Relaxed structures from a DFT study of these cases:
- the reaction pyrrole → C4H4N* + H* (by C-H scission, with the H going to the surface's N) on bare TiN(100)
- the reaction pyrrole → C4H4N* + H* (by C-H scission, on the surface's metal atoms) on bare TiN(100)
- pyrrole adsorbed on bare TiN(100)
- the reaction pyrrole → NC4H4* + H* (by N-H scission, with the H going to the surface's N) on bare TiN(100)

They can include metastable forms and reference structures, such as a clean host or a free molecule. Learned potentials proposed many of the starting structures, and made any amorphous part.

A slab (C4H5N53Ti52), relaxed in r2SCAN+rVV10 with the first 52 atoms held:
114
Lattice="10.77 0 0 0 10.77 0 0 0 25" pbc="T T F"
N 0 0 6
Ti 2.071 0.414 6
N 4.142 0.828 6
Ti 6.214 1.243 6
N 8.285 1.657 6
Ti 10.356 2.071 6
N 1.657 2.485 6
Ti 3.728 2.9 6
N 5.799 3.314 6
Ti 7.87 3.728 6
N 9.942 4.142 6
Ti 1.243 4.557 6
N 3.314 4.971 6
Ti 5.385 5.385 6
N 7.456 5.799 6
Ti 9.527 6.214 6
N 0.828 6.628 6
Ti 2.9 7.042 6
N 4.971 7.456 6
Ti 7.042 7.87 6
N 9.113 8.285 6
Ti 0.414 8.699 6
N 2.485 9.113 6
Ti 4.557 9.527 6
N 6.628 9.942 6
Ti 8.699 10.356 6
Ti 0 0 8.112
N 2.071 0.414 8.112
Ti 4.142 0.828 8.112
N 6.214 1.243 8.112
Ti 8.285 1.657 8.112
N 10.356 2.071 8.112
Ti 1.657 2.485 8.112
N 3.728 2.9 8.112
Ti 5.799 3.314 8.112
N 7.87 3.728 8.112
Ti 9.942 4.142 8.112
N 1.243 4.557 8.112
Ti 3.314 4.971 8.112
N 5.385 5.385 8.112
Ti 7.456 5.799 8.112
N 9.527 6.214 8.112
Ti 0.828 6.628 8.112
N 2.9 7.042 8.112
Ti 4.971 7.456 8.112
N 7.042 7.87 8.112
Ti 9.113 8.285 8.112
N 0.414 8.699 8.112
Ti 2.485 9.113 8.112
N 4.557 9.527 8.112
Ti 6.628 9.942 8.112
N 8.699 10.356 8.112
Ti 2.075 0.414 10.225
N 4.144 0.827 10.243
Ti 6.213 1.234 10.236
N 8.284 1.657 10.237
Ti 10.357 2.07 10.231
N 1.657 2.485 10.242
Ti 3.728 2.898 10.227
N 5.8 3.312 10.241
Ti 7.871 3.729 10.222
N 9.941 4.143 10.243
Ti 1.242 4.556 10.227
N 3.314 4.971 10.241
Ti 5.385 5.387 10.225
N 7.456 5.801 10.241
Ti 9.526 6.22 10.235
N 0.826 6.628 10.243
Ti 2.895 7.043 10.225
N 4.971 7.457 10.241
Ti 7.048 7.879 10.234
N 9.113 8.284 10.245
Ti 0.406 8.696 10.234
N 2.486 9.113 10.243
Ti 4.566 9.529 10.233
N 6.629 9.941 10.244
Ti 8.694 10.349 10.22
N 0.001 10.769 10.238
Ti 4.144 0.825 12.24
Ti 8.284 1.659 12.227
Ti 1.657 2.483 12.238
Ti 5.798 3.314 12.235
Ti 9.94 4.143 12.239
Ti 3.313 4.971 12.236
Ti 7.455 5.796 12.232
Ti 0.826 6.629 12.239
Ti 4.969 7.455 12.232
Ti 2.487 9.113 12.237
Ti 0.001 10.768 12.227
Ti 9.11 8.295 12.272
Ti 6.642 9.942 12.272
N 8.705 10.364 12.333
N 2.073 0.415 12.396
N 6.214 1.249 12.395
N 10.355 2.069 12.412
N 3.727 2.9 12.394
N 7.869 3.729 12.394
N 1.243 4.555 12.394
N 5.383 5.384 12.393
N 9.526 6.21 12.404
N 2.899 7.04 12.393
N 7.034 7.858 12.36
N 0.42 8.701 12.395
N 4.554 9.524 12.403
H 8.456 7.529 15.084
C 8.389 8.606 15.129
H 6.183 9.034 15.079
C 7.2 9.393 15.127
H 6.996 0.842 15.323
H 10.511 9.285 15.332
C 9.45 9.471 15.281
C 7.582 10.708 15.276
H 9.501 0.807 15.405
N 8.945 10.738 15.386

A slab (C4H5N53Ti52), relaxed in r2SCAN+rVV10 with the first 52 atoms held:
114
Lattice="10.77 0 0 0 10.77 0 0 0 25" pbc="T T F"
N 0 0 6
Ti 2.071 0.414 6
N 4.142 0.828 6
Ti 6.214 1.243 6
N 8.285 1.657 6
Ti 10.356 2.071 6
N 1.657 2.485 6
Ti 3.728 2.9 6
N 5.799 3.314 6
Ti 7.87 3.728 6
N 9.942 4.142 6
Ti 1.243 4.557 6
N 3.314 4.971 6
Ti 5.385 5.385 6
N 7.456 5.799 6
Ti 9.527 6.214 6
N 0.828 6.628 6
Ti 2.9 7.042 6
N 4.971 7.456 6
Ti 7.042 7.87 6
N 9.113 8.285 6
Ti 0.414 8.699 6
N 2.485 9.113 6
Ti 4.557 9.527 6
N 6.628 9.942 6
Ti 8.699 10.356 6
Ti 0 0 8.112
N 2.071 0.414 8.112
Ti 4.142 0.828 8.112
N 6.214 1.243 8.112
Ti 8.285 1.657 8.112
N 10.356 2.071 8.112
Ti 1.657 2.485 8.112
N 3.728 2.9 8.112
Ti 5.799 3.314 8.112
N 7.87 3.728 8.112
Ti 9.942 4.142 8.112
N 1.243 4.557 8.112
Ti 3.314 4.971 8.112
N 5.385 5.385 8.112
Ti 7.456 5.799 8.112
N 9.527 6.214 8.112
Ti 0.828 6.628 8.112
N 2.9 7.042 8.112
Ti 4.971 7.456 8.112
N 7.042 7.87 8.112
Ti 9.113 8.285 8.112
N 0.414 8.699 8.112
Ti 2.485 9.113 8.112
N 4.557 9.527 8.112
Ti 6.628 9.942 8.112
N 8.699 10.356 8.112
N 0 -0.001 10.245
Ti 2.063 0.415 10.235
N 4.14 0.828 10.241
Ti 6.215 1.243 10.225
N 8.285 1.657 10.24
Ti 10.357 2.061 10.234
N 1.656 2.484 10.243
Ti 3.727 2.899 10.227
N 5.8 3.315 10.241
Ti 7.871 3.733 10.225
N 9.942 4.142 10.243
Ti 1.243 4.553 10.225
N 3.313 4.97 10.242
Ti 5.385 5.387 10.228
N 7.457 5.801 10.244
Ti 9.524 6.222 10.234
N 0.828 6.627 10.237
Ti 2.899 7.04 10.23
N 4.972 7.457 10.243
Ti 7.049 7.872 10.235
N 9.113 8.286 10.245
Ti 0.407 8.703 10.219
N 2.485 9.113 10.237
Ti 4.557 9.527 10.222
N 6.63 9.942 10.24
Ti 8.708 10.35 10.234
Ti 4.143 0.829 12.235
Ti 8.283 1.661 12.231
Ti 1.654 2.483 12.239
Ti 5.798 3.314 12.236
Ti 9.942 4.141 12.237
Ti 3.313 4.97 12.239
Ti 7.456 5.802 12.24
Ti 0.828 6.627 12.227
Ti 4.971 7.459 12.239
Ti 2.487 9.114 12.226
Ti 6.625 9.943 12.232
Ti 9.125 8.287 12.272
N 0.422 8.693 12.332
Ti 0.001 10.756 12.273
N 2.077 0.414 12.394
N 6.212 1.244 12.393
N 10.353 2.073 12.403
N 3.728 2.901 12.394
N 7.869 3.729 12.393
N 1.243 4.553 12.396
N 5.384 5.385 12.394
N 9.53 6.208 12.395
N 2.898 7.043 12.412
N 7.039 7.872 12.403
N 4.557 9.529 12.395
N 8.687 10.364 12.36
H 9.869 0.435 15.072
H 8.371 8.929 15.079
C 9.447 8.998 15.121
C 10.232 10.189 15.118
H 10.132 6.878 15.329
C 10.315 7.939 15.276
C 0.778 9.811 15.271
H 1.68 10.399 15.317
H 1.651 7.894 15.404
N 0.811 8.448 15.383

A slab (C4H5N53Ti52), relaxed in r2SCAN+rVV10 with the first 52 atoms held:
114
Lattice="10.77 0 0 0 10.77 0 0 0 25" pbc="T T F"
N 0 0 6
Ti 2.071 0.414 6
N 4.142 0.828 6
Ti 6.214 1.243 6
N 8.285 1.657 6
Ti 10.356 2.071 6
N 1.657 2.485 6
Ti 3.728 2.9 6
N 5.799 3.314 6
Ti 7.87 3.728 6
N 9.942 4.142 6
Ti 1.243 4.557 6
N 3.314 4.971 6
Ti 5.385 5.385 6
N 7.456 5.799 6
Ti 9.527 6.214 6
N 0.828 6.628 6
Ti 2.9 7.042 6
N 4.971 7.456 6
Ti 7.042 7.87 6
N 9.113 8.285 6
Ti 0.414 8.699 6
N 2.485 9.113 6
Ti 4.557 9.527 6
N 6.628 9.942 6
Ti 8.699 10.356 6
Ti 0 0 8.112
N 2.071 0.414 8.112
Ti 4.142 0.828 8.112
N 6.214 1.243 8.112
Ti 8.285 1.657 8.112
N 10.356 2.071 8.112
Ti 1.657 2.485 8.112
N 3.728 2.9 8.112
Ti 5.799 3.314 8.112
N 7.87 3.728 8.112
Ti 9.942 4.142 8.112
N 1.243 4.557 8.112
Ti 3.314 4.971 8.112
N 5.385 5.385 8.112
Ti 7.456 5.799 8.112
N 9.527 6.214 8.112
Ti 0.828 6.628 8.112
N 2.9 7.042 8.112
Ti 4.971 7.456 8.112
N 7.042 7.87 8.112
Ti 9.113 8.285 8.112
N 0.414 8.699 8.112
Ti 2.485 9.113 8.112
N 4.557 9.527 8.112
Ti 6.628 9.942 8.112
N 8.699 10.356 8.112
Ti 2.072 0.414 10.226
N 4.143 0.827 10.242
Ti 6.215 1.238 10.229
N 8.283 1.657 10.242
Ti 10.354 2.07 10.228
N 1.656 2.486 10.241
Ti 3.728 2.902 10.225
N 5.799 3.314 10.243
Ti 7.869 3.73 10.23
N 9.94 4.142 10.242
Ti 1.241 4.558 10.226
N 3.315 4.972 10.242
Ti 5.388 5.392 10.235
N 7.456 5.799 10.242
Ti 9.524 6.213 10.231
N 0.829 6.628 10.244
Ti 2.906 7.043 10.239
N 4.971 7.456 10.233
Ti 7.038 7.87 10.217
N 9.113 8.285 10.24
Ti 0.416 8.696 10.223
N 2.487 9.113 10.242
Ti 4.561 9.521 10.234
N 6.628 9.94 10.242
Ti 8.696 10.356 10.231
N -0.001 10.768 10.242
Ti 4.142 0.832 12.234
Ti 8.283 1.657 12.239
Ti 1.655 2.483 12.236
Ti 5.8 3.311 12.235
Ti 9.939 4.143 12.239
Ti 3.311 4.969 12.236
Ti 7.458 5.809 12.249
Ti 0.826 6.629 12.24
Ti 9.113 8.284 12.235
Ti 2.483 9.114 12.235
Ti 6.632 9.933 12.249
Ti 10.768 10.768 12.237
Ti 4.987 7.459 12.252
N 7.047 7.872 12.327
N 2.07 0.415 12.394
N 6.212 1.243 12.4
N 10.355 2.071 12.394
N 3.727 2.9 12.394
N 7.869 3.726 12.4
N 1.242 4.555 12.392
N 5.382 5.379 12.381
N 9.53 6.215 12.397
N 2.899 7.041 12.421
N 0.415 8.7 12.393
N 4.551 9.531 12.381
N 8.701 10.355 12.395
H 4.35 7.338 14.902
N 5.341 7.535 14.949
H 6.079 5.532 15.1
H 5.257 9.668 15.097
C 6.31 6.581 15.184
C 5.871 8.788 15.182
C 7.472 7.233 15.509
C 7.195 8.63 15.508
H 8.419 6.761 15.717
H 7.889 9.428 15.717

A slab (C4H5N53Ti52), relaxed in r2SCAN+rVV10 with the first 52 atoms held:
114
Lattice="10.77 0 0 0 10.77 0 0 0 25" pbc="T T F"
N 0 0 6
Ti 2.071 0.414 6
N 4.142 0.828 6
Ti 6.214 1.243 6
N 8.285 1.657 6
Ti 10.356 2.071 6
N 1.657 2.485 6
Ti 3.728 2.9 6
N 5.799 3.314 6
Ti 7.87 3.728 6
N 9.942 4.142 6
Ti 1.243 4.557 6
N 3.314 4.971 6
Ti 5.385 5.385 6
N 7.456 5.799 6
Ti 9.527 6.214 6
N 0.828 6.628 6
Ti 2.9 7.042 6
N 4.971 7.456 6
Ti 7.042 7.87 6
N 9.113 8.285 6
Ti 0.414 8.699 6
N 2.485 9.113 6
Ti 4.557 9.527 6
N 6.628 9.942 6
Ti 8.699 10.356 6
Ti 0 0 8.112
N 2.071 0.414 8.112
Ti 4.142 0.828 8.112
N 6.214 1.243 8.112
Ti 8.285 1.657 8.112
N 10.356 2.071 8.112
Ti 1.657 2.485 8.112
N 3.728 2.9 8.112
Ti 5.799 3.314 8.112
N 7.87 3.728 8.112
Ti 9.942 4.142 8.112
N 1.243 4.557 8.112
Ti 3.314 4.971 8.112
N 5.385 5.385 8.112
Ti 7.456 5.799 8.112
N 9.527 6.214 8.112
Ti 0.828 6.628 8.112
N 2.9 7.042 8.112
Ti 4.971 7.456 8.112
N 7.042 7.87 8.112
Ti 9.113 8.285 8.112
N 0.414 8.699 8.112
Ti 2.485 9.113 8.112
N 4.557 9.527 8.112
Ti 6.628 9.942 8.112
N 8.699 10.356 8.112
N 0 0 10.242
Ti 2.068 0.413 10.232
N 4.142 0.828 10.242
Ti 6.214 1.242 10.226
N 8.286 1.656 10.242
Ti 10.358 2.068 10.229
N 1.656 2.485 10.243
Ti 3.726 2.899 10.227
N 5.799 3.314 10.241
Ti 7.871 3.731 10.225
N 9.941 4.143 10.243
Ti 1.242 4.559 10.231
N 3.312 4.971 10.243
Ti 5.382 5.386 10.226
N 7.456 5.801 10.243
Ti 9.53 6.22 10.235
N 0.828 6.628 10.242
Ti 2.895 7.041 10.232
N 4.971 7.457 10.244
Ti 7.048 7.872 10.238
N 9.113 8.285 10.234
Ti 0.411 8.698 10.217
N 2.486 9.113 10.24
Ti 4.557 9.526 10.224
N 6.629 9.941 10.242
Ti 8.703 10.35 10.234
Ti 4.141 0.828 12.237
Ti 8.284 1.66 12.234
Ti 1.655 2.484 12.239
Ti 5.798 3.313 12.236
Ti 9.943 4.139 12.235
Ti 3.312 4.97 12.239
Ti 7.453 5.798 12.236
Ti 0.829 6.638 12.25
Ti 4.969 7.458 12.24
Ti 2.485 9.114 12.235
Ti 6.625 9.942 12.236
Ti 0.004 10.762 12.249
Ti 9.128 8.287 12.25
N 0.419 8.7 12.323
N 2.073 0.413 12.396
N 6.213 1.244 12.394
N 10.354 2.072 12.4
N 3.728 2.9 12.394
N 7.869 3.728 12.394
N 1.242 4.555 12.4
N 5.384 5.384 12.393
N 9.524 6.208 12.382
N 2.902 7.044 12.396
N 7.041 7.87 12.419
N 4.558 9.529 12.394
N 8.694 10.359 12.383
H 8.536 8.158 14.93
N 9.525 8.36 14.968
H 10.276 6.361 15.106
H 9.433 10.493 15.113
C 10.504 7.411 15.182
C 10.054 9.616 15.186
C 0.9 8.07 15.484
C 0.615 9.465 15.486
H 1.853 7.603 15.673
H 1.309 10.267 15.678

A slab (C4H5N53Ti52), relaxed in r2SCAN+rVV10 with the first 52 atoms held:
114
Lattice="10.77 0 0 0 10.77 0 0 0 25" pbc="T T F"
N 0 0 6
Ti 2.071 0.414 6
N 4.142 0.828 6
Ti 6.214 1.243 6
N 8.285 1.657 6
Ti 10.356 2.071 6
N 1.657 2.485 6
Ti 3.728 2.9 6
N 5.799 3.314 6
Ti 7.87 3.728 6
N 9.942 4.142 6
Ti 1.243 4.557 6
N 3.314 4.971 6
Ti 5.385 5.385 6
N 7.456 5.799 6
Ti 9.527 6.214 6
N 0.828 6.628 6
Ti 2.9 7.042 6
N 4.971 7.456 6
Ti 7.042 7.87 6
N 9.113 8.285 6
Ti 0.414 8.699 6
N 2.485 9.113 6
Ti 4.557 9.527 6
N 6.628 9.942 6
Ti 8.699 10.356 6
Ti 0 0 8.112
N 2.071 0.414 8.112
Ti 4.142 0.828 8.112
N 6.214 1.243 8.112
Ti 8.285 1.657 8.112
N 10.356 2.071 8.112
Ti 1.657 2.485 8.112
N 3.728 2.9 8.112
Ti 5.799 3.314 8.112
N 7.87 3.728 8.112
Ti 9.942 4.142 8.112
N 1.243 4.557 8.112
Ti 3.314 4.971 8.112
N 5.385 5.385 8.112
Ti 7.456 5.799 8.112
N 9.527 6.214 8.112
Ti 0.828 6.628 8.112
N 2.9 7.042 8.112
Ti 4.971 7.456 8.112
N 7.042 7.87 8.112
Ti 9.113 8.285 8.112
N 0.414 8.699 8.112
Ti 2.485 9.113 8.112
N 4.557 9.527 8.112
Ti 6.628 9.942 8.112
N 8.699 10.356 8.112
Ti 2.063 0.414 10.235
N 4.141 0.828 10.241
Ti 6.215 1.243 10.224
N 8.286 1.656 10.241
Ti 10.357 2.061 10.233
N 1.656 2.484 10.243
Ti 3.727 2.899 10.227
N 5.8 3.315 10.241
Ti 7.872 3.732 10.224
N 9.942 4.142 10.243
Ti 1.242 4.553 10.226
N 3.313 4.97 10.242
Ti 5.385 5.387 10.227
N 7.457 5.801 10.243
Ti 9.525 6.222 10.234
N 0.828 6.627 10.237
Ti 2.899 7.041 10.23
N 4.972 7.457 10.243
Ti 7.049 7.872 10.236
N 9.113 8.285 10.244
Ti 0.407 8.703 10.22
N 2.485 9.113 10.237
Ti 4.559 9.527 10.222
N 6.63 9.942 10.241
Ti 8.708 10.349 10.235
N 0 10.769 10.246
Ti 4.144 0.829 12.235
Ti 8.283 1.659 12.232
Ti 1.654 2.484 12.239
Ti 5.799 3.314 12.236
Ti 9.941 4.14 12.236
Ti 3.313 4.97 12.238
Ti 7.456 5.802 12.239
Ti 0.829 6.626 12.227
Ti 4.971 7.457 12.239
Ti 2.488 9.114 12.226
Ti 6.626 9.942 12.233
Ti 9.127 8.287 12.274
N 0.424 8.694 12.332
Ti 0 10.757 12.272
N 2.077 0.413 12.395
N 6.213 1.244 12.393
N 10.353 2.072 12.403
N 3.728 2.9 12.394
N 7.869 3.728 12.391
N 1.243 4.554 12.397
N 5.385 5.385 12.394
N 9.53 6.207 12.393
N 2.898 7.043 12.411
N 7.039 7.871 12.404
N 4.558 9.529 12.393
N 8.687 10.363 12.361
H 9.766 0.369 15.101
H 8.362 8.804 15.06
C 9.435 8.917 15.113
C 10.17 10.14 15.139
H 10.204 6.825 15.297
C 10.345 7.893 15.261
C 0.728 9.814 15.298
H 1.678 7.931 15.41
N 0.816 8.451 15.389
H 1.605 10.437 15.362

A slab (C4H5N53Ti52), relaxed in r2SCAN+rVV10 with the first 52 atoms held:
114
Lattice="10.77 0 0 0 10.77 0 0 0 25" pbc="T T F"
N 0 0 6
Ti 2.071 0.414 6
N 4.142 0.828 6
Ti 6.214 1.243 6
N 8.285 1.657 6
Ti 10.356 2.071 6
N 1.657 2.485 6
Ti 3.728 2.9 6
N 5.799 3.314 6
Ti 7.87 3.728 6
N 9.942 4.142 6
Ti 1.243 4.557 6
N 3.314 4.971 6
Ti 5.385 5.385 6
N 7.456 5.799 6
Ti 9.527 6.214 6
N 0.828 6.628 6
Ti 2.9 7.042 6
N 4.971 7.456 6
Ti 7.042 7.87 6
N 9.113 8.285 6
Ti 0.414 8.699 6
N 2.485 9.113 6
Ti 4.557 9.527 6
N 6.628 9.942 6
Ti 8.699 10.356 6
Ti 0 0 8.112
N 2.071 0.414 8.112
Ti 4.142 0.828 8.112
N 6.214 1.243 8.112
Ti 8.285 1.657 8.112
N 10.356 2.071 8.112
Ti 1.657 2.485 8.112
N 3.728 2.9 8.112
Ti 5.799 3.314 8.112
N 7.87 3.728 8.112
Ti 9.942 4.142 8.112
N 1.243 4.557 8.112
Ti 3.314 4.971 8.112
N 5.385 5.385 8.112
Ti 7.456 5.799 8.112
N 9.527 6.214 8.112
Ti 0.828 6.628 8.112
N 2.9 7.042 8.112
Ti 4.971 7.456 8.112
N 7.042 7.87 8.112
Ti 9.113 8.285 8.112
N 0.414 8.699 8.112
Ti 2.485 9.113 8.112
N 4.557 9.527 8.112
Ti 6.628 9.942 8.112
N 8.699 10.356 8.112
N 0 0.001 10.237
Ti 2.071 0.423 10.235
N 4.141 0.83 10.243
Ti 6.21 1.244 10.225
N 8.284 1.658 10.238
Ti 10.361 2.079 10.221
N 1.656 2.486 10.244
Ti 3.719 2.899 10.233
N 5.799 3.314 10.243
Ti 7.879 3.73 10.235
N 9.942 4.142 10.245
Ti 1.236 4.548 10.234
N 3.313 4.97 10.241
Ti 5.389 5.384 10.224
N 7.459 5.799 10.244
Ti 9.529 6.206 10.236
N 0.829 6.626 10.241
Ti 2.9 7.04 10.224
N 4.972 7.456 10.241
Ti 7.044 7.871 10.227
N 9.114 8.283 10.243
Ti 0.414 8.698 10.222
N 2.485 9.115 10.241
Ti 4.557 9.528 10.227
N 6.628 9.943 10.242
Ti 8.698 10.357 10.23
Ti 4.141 0.832 12.239
Ti 8.282 1.657 12.228
Ti 5.798 3.315 12.237
Ti 3.317 4.973 12.232
Ti 7.459 5.799 12.24
Ti 0.83 6.631 12.232
Ti 4.972 7.456 12.236
Ti 9.115 8.285 12.239
Ti 2.486 9.112 12.235
Ti 6.627 9.942 12.238
Ti 0.001 10.768 12.226
N 10.351 2.063 12.334
Ti 1.644 2.485 12.272
Ti 9.945 4.129 12.273
N 2.071 0.408 12.395
N 6.211 1.243 12.396
N 3.73 2.903 12.403
N 7.864 3.726 12.395
N 1.251 4.569 12.359
N 5.386 5.387 12.393
N 9.529 6.217 12.403
N 2.901 7.043 12.393
N 7.042 7.871 12.394
N 0.416 8.698 12.394
N 4.558 9.527 12.394
N 8.7 10.358 12.411
C 1.065 3.08 15.127
H 2.067 3.476 15.08
C 10.617 3.824 15.121
H 10.511 4.897 15.068
H 1.35 0.872 15.341
C 0.732 1.753 15.285
C 9.588 2.92 15.276
H 8.522 3.068 15.321
H 9.614 0.816 15.418
N 10.139 1.674 15.392

A slab (C4H5N53Ti52), relaxed in r2SCAN+rVV10 with the first 52 atoms held:
114
Lattice="10.77 0 0 0 10.77 0 0 0 25" pbc="T T F"
N 0 0 6
Ti 2.071 0.414 6
N 4.142 0.828 6
Ti 6.214 1.243 6
N 8.285 1.657 6
Ti 10.356 2.071 6
N 1.657 2.485 6
Ti 3.728 2.9 6
N 5.799 3.314 6
Ti 7.87 3.728 6
N 9.942 4.142 6
Ti 1.243 4.557 6
N 3.314 4.971 6
Ti 5.385 5.385 6
N 7.456 5.799 6
Ti 9.527 6.214 6
N 0.828 6.628 6
Ti 2.9 7.042 6
N 4.971 7.456 6
Ti 7.042 7.87 6
N 9.113 8.285 6
Ti 0.414 8.699 6
N 2.485 9.113 6
Ti 4.557 9.527 6
N 6.628 9.942 6
Ti 8.699 10.356 6
Ti 0 0 8.112
N 2.071 0.414 8.112
Ti 4.142 0.828 8.112
N 6.214 1.243 8.112
Ti 8.285 1.657 8.112
N 10.356 2.071 8.112
Ti 1.657 2.485 8.112
N 3.728 2.9 8.112
Ti 5.799 3.314 8.112
N 7.87 3.728 8.112
Ti 9.942 4.142 8.112
N 1.243 4.557 8.112
Ti 3.314 4.971 8.112
N 5.385 5.385 8.112
Ti 7.456 5.799 8.112
N 9.527 6.214 8.112
Ti 0.828 6.628 8.112
N 2.9 7.042 8.112
Ti 4.971 7.456 8.112
N 7.042 7.87 8.112
Ti 9.113 8.285 8.112
N 0.414 8.699 8.112
Ti 2.485 9.113 8.112
N 4.557 9.527 8.112
Ti 6.628 9.942 8.112
N 8.699 10.356 8.112
Ti 2.042 0.415 10.236
N 4.14 0.826 10.237
Ti 6.224 1.243 10.233
N 8.288 1.659 10.246
Ti 10.357 2.065 10.211
N 1.656 2.484 10.246
Ti 3.721 2.896 10.234
N 5.799 3.313 10.239
Ti 7.877 3.722 10.233
N 9.943 4.143 10.235
Ti 1.244 4.546 10.235
N 3.314 4.968 10.238
Ti 5.385 5.385 10.22
N 7.455 5.799 10.237
Ti 9.528 6.214 10.225
N 0.829 6.631 10.235
Ti 2.901 7.039 10.218
N 4.97 7.456 10.234
Ti 7.038 7.872 10.215
N 9.112 8.287 10.238
Ti 0.413 8.714 10.222
N 2.485 9.114 10.239
Ti 4.554 9.525 10.214
N 6.633 9.942 10.235
Ti 8.723 10.37 10.235
N 10.769 0.003 10.275
Ti 4.173 0.816 12.229
Ti 5.778 3.321 12.238
Ti 9.926 4.26 12.219
Ti 3.314 4.986 12.236
Ti 7.436 5.803 12.232
Ti 0.841 6.649 12.229
Ti 4.97 7.455 12.231
Ti 9.099 8.259 12.234
Ti 2.507 9.108 12.233
Ti 6.621 9.922 12.226
Ti 8.196 1.643 12.253
Ti 1.749 2.489 12.252
N 8.689 10.341 12.35
N 2.087 0.404 12.351
N 6.21 1.234 12.412
N 10.346 2.12 12.383
N 3.735 2.9 12.411
N 7.871 3.735 12.385
N 1.24 4.56 12.386
N 5.383 5.388 12.388
N 9.52 6.228 12.403
N 2.906 7.039 12.387
N 7.034 7.869 12.385
N 0.421 8.684 12.394
N 4.558 9.519 12.385
Ti 0.015 10.646 12.399
H 10.341 2.161 13.411
N 10.688 0.363 14.525
H 8.574 0.264 14.817
H 1.912 1.066 14.825
C 9.483 0.814 15.014
C 0.862 1.234 15.018
C 9.653 1.961 15.78
C 0.27 2.232 15.784
H 8.879 2.507 16.299
H 0.78 3.028 16.305

A slab (C4H5N53Ti52), relaxed in r2SCAN+rVV10 with the first 52 atoms held:
114
Lattice="10.77 0 0 0 10.77 0 0 0 25" pbc="T T F"
N 0 0 6
Ti 2.071 0.414 6
N 4.142 0.828 6
Ti 6.214 1.243 6
N 8.285 1.657 6
Ti 10.356 2.071 6
N 1.657 2.485 6
Ti 3.728 2.9 6
N 5.799 3.314 6
Ti 7.87 3.728 6
N 9.942 4.142 6
Ti 1.243 4.557 6
N 3.314 4.971 6
Ti 5.385 5.385 6
N 7.456 5.799 6
Ti 9.527 6.214 6
N 0.828 6.628 6
Ti 2.9 7.042 6
N 4.971 7.456 6
Ti 7.042 7.87 6
N 9.113 8.285 6
Ti 0.414 8.699 6
N 2.485 9.113 6
Ti 4.557 9.527 6
N 6.628 9.942 6
Ti 8.699 10.356 6
Ti 0 0 8.112
N 2.071 0.414 8.112
Ti 4.142 0.828 8.112
N 6.214 1.243 8.112
Ti 8.285 1.657 8.112
N 10.356 2.071 8.112
Ti 1.657 2.485 8.112
N 3.728 2.9 8.112
Ti 5.799 3.314 8.112
N 7.87 3.728 8.112
Ti 9.942 4.142 8.112
N 1.243 4.557 8.112
Ti 3.314 4.971 8.112
N 5.385 5.385 8.112
Ti 7.456 5.799 8.112
N 9.527 6.214 8.112
Ti 0.828 6.628 8.112
N 2.9 7.042 8.112
Ti 4.971 7.456 8.112
N 7.042 7.87 8.112
Ti 9.113 8.285 8.112
N 0.414 8.699 8.112
Ti 2.485 9.113 8.112
N 4.557 9.527 8.112
Ti 6.628 9.942 8.112
N 8.699 10.356 8.112
N 10.767 0.003 10.243
Ti 2.069 0.414 10.231
N 4.142 0.831 10.242
Ti 6.215 1.252 10.23
N 8.284 1.664 10.248
Ti 10.349 2.1 10.225
N 1.655 2.487 10.243
Ti 3.724 2.902 10.229
N 5.805 3.318 10.248
Ti 7.891 3.762 10.234
N 9.939 4.142 10.249
Ti 1.21 4.551 10.221
N 3.315 4.971 10.244
Ti 5.42 5.389 10.227
N 7.457 5.801 10.241
Ti 9.505 6.178 10.24
N 0.822 6.623 10.247
Ti 2.903 7.039 10.23
N 4.974 7.456 10.244
Ti 7.05 7.845 10.229
N 9.115 8.277 10.248
Ti 0.413 8.688 10.227
N 2.486 9.111 10.241
Ti 4.559 9.529 10.23
N 6.631 9.94 10.242
Ti 8.699 10.356 10.229
Ti 4.144 0.831 12.239
Ti 8.287 1.655 12.247
Ti 1.657 2.493 12.245
Ti 5.795 3.316 12.243
Ti 3.318 4.972 12.231
Ti 0.829 6.617 12.242
Ti 4.972 7.456 12.243
Ti 9.113 8.289 12.244
Ti 2.483 9.11 12.238
Ti 6.631 9.949 12.234
Ti 0 10.762 12.234
N 10.364 2.054 12.327
N 1.26 4.561 12.33
N 2.07 0.413 12.388
N 6.212 1.246 12.39
N 3.727 2.903 12.388
N 7.86 3.722 12.351
N 5.371 5.384 12.358
Ti 7.452 5.809 12.444
N 9.535 6.215 12.375
N 2.9 7.04 12.389
N 7.039 7.889 12.353
N 0.416 8.696 12.386
N 4.557 9.529 12.388
N 8.701 10.356 12.39
Ti 9.935 4.123 12.513
H 7.383 5.904 14.212
C 10.058 3.879 14.601
H 0.706 2.215 14.965
H 8.719 5.351 15.265
C 0.091 3.016 15.363
N 9.443 4.69 15.532
C 10.717 3.329 16.732
C 9.812 4.372 16.804
H 0.426 2.85 17.572
H 9.406 4.892 17.656
